Relaxed structures: bilayer WS2

The layers stand free in vacuum.

The bilayer (4 S and 2 W atoms), relaxed in r2SCAN+rVV10:
6
Lattice="3.1698 0 0 -1.5849 2.7451 0 0 0 25.92" pbc="T T F"
S 1.585 0.915 8.267
W 0 1.83 9.829
S 1.585 0.915 11.392
S 0 1.83 14.528
W 1.585 0.915 16.091
S 0 1.83 17.653

One layer alone (2 S and 1 W atoms), relaxed in r2SCAN+rVV10:
3
Lattice="3.1698 0 0 -1.5849 2.7451 0 0 0 25.92" pbc="T T F"
S 0 1.83 14.528
W 1.585 0.915 16.091
S 0 1.83 17.653
